Relaxed surfaces of LaSn2Ag3 (P6/mmm)

Miller indices refer to the conventional cell with roughly a = 5.8 Å, c = 4.6 Å. A slab's termination, or an adsorbate's site, needn't be the most stable one. Unless it was free, the lattice is the bulk crystal's, which may come from another functional.

A (10-12) slab (30 Ag, 10 La and 20 Sn atoms), relaxed in r2SCAN+rVV10 with the first 24 atoms held:
60
Lattice="11.2697 0 0 0 11.9355 0 0 0 25.9363" pbc="T T F"
La 1.789 0 11.252
Ag 7.424 0 11.252
La 1.789 5.968 11.252
Ag 7.424 5.968 11.252
Sn 0.209 2.984 11.939
Sn 0.209 8.952 11.939
Ag 5.054 1.492 12.282
Ag 5.054 4.476 12.282
Ag 5.054 7.46 12.282
Ag 5.054 10.444 12.282
Sn 9.899 0 12.625
Sn 9.899 5.968 12.625
Ag 2.684 2.984 13.311
La 8.319 2.984 13.311
Ag 2.684 8.952 13.311
La 8.319 8.952 13.311
Sn 6.739 0 13.998
Sn 6.739 5.968 13.998
Ag 0.314 1.492 14.341
Ag 0.314 4.476 14.341
Ag 0.314 7.46 14.341
Ag 0.314 10.444 14.341
Sn 5.158 2.984 14.684
Sn 5.158 8.952 14.684
Sn 9.341 8.97 7.78
Ag 2.481 1.44 8.393
Ag 2.431 4.523 8.416
Sn 8.03 6.114 8.399
Sn 8.017 11.82 8.393
Ag 2.755 7.222 8.496
Ag 2.827 10.681 8.49
La 7.08 3.005 8.942
Ag 0.605 9.02 9.05
Ag 0.354 2.932 9.107
Sn 5.124 0.199 9.532
La 6.334 8.951 9.476
Sn 5.089 5.783 9.559
Sn 3.961 2.989 10.212
Ag 9.535 1.577 10.303
Ag 9.604 4.452 10.258
Ag 9.653 7.503 10.273
Ag 9.567 10.352 10.309
Sn 3.137 8.949 10.625
La 3.194 6.089 14.902
La 3.276 11.828 15.272
Ag 9.339 11.76 15.286
Ag 9.248 6.274 15.386
Sn 2.676 3.071 16.208
Ag 7.467 1.659 16.265
Ag 7.614 4.336 16.28
Ag 7.169 10.212 16.261
Ag 6.864 7.377 16.436
Sn 1.6 8.826 16.613
Sn 0.341 6.098 16.88
La 10.608 2.891 17.016
Sn 0.42 11.576 17.016
Ag 5.07 5.217 17.069
Ag 4.236 7.939 17.192
La 9.659 8.728 17.483
Sn 8.933 11.883 18.064

A (11-22) slab (18 Ag, 6 La and 12 Sn atoms), relaxed in r2SCAN+rVV10 with the first 12 atoms held:
36
Lattice="7.4684 0 0 0 10.3364 0 0 0 25.5073" pbc="T T F"
La 2.7 0 11.408
Ag 6.434 0 11.408
Sn 2.7 3.445 11.408
Sn 2.7 6.891 11.408
Ag 5.242 2.584 12.305
Ag 5.242 7.752 12.305
Sn 0.316 1.723 13.202
La 0.316 5.168 13.202
Ag 4.05 5.168 13.202
Sn 0.316 8.614 13.202
Ag 2.858 2.584 14.099
Ag 2.858 7.752 14.099
Sn 0.046 3.6 7.704
Sn 0.046 6.737 7.704
La 0.189 0 8.127
Ag 3.603 0 8.364
Ag 2.389 2.423 8.814
Ag 2.389 7.914 8.814
Sn 5.261 2.097 8.961
Sn 5.261 8.24 8.961
La 5.142 5.168 9.831
Ag 1.087 5.168 9.871
Ag 0.089 2.539 10.545
Ag 0.089 7.798 10.545
Ag 1.828 0 14.928
La 5.34 0 14.872
Sn 5.369 3.23 15.11
Sn 5.369 7.106 15.11
Ag 0.63 2.68 15.888
Ag 0.63 7.657 15.888
Ag 6.965 5.168 16.447
La 2.701 5.168 16.471
Sn 3.146 1.713 16.903
Sn 3.146 8.623 16.903
Ag 5.042 3.755 17.932
Ag 5.042 6.582 17.932
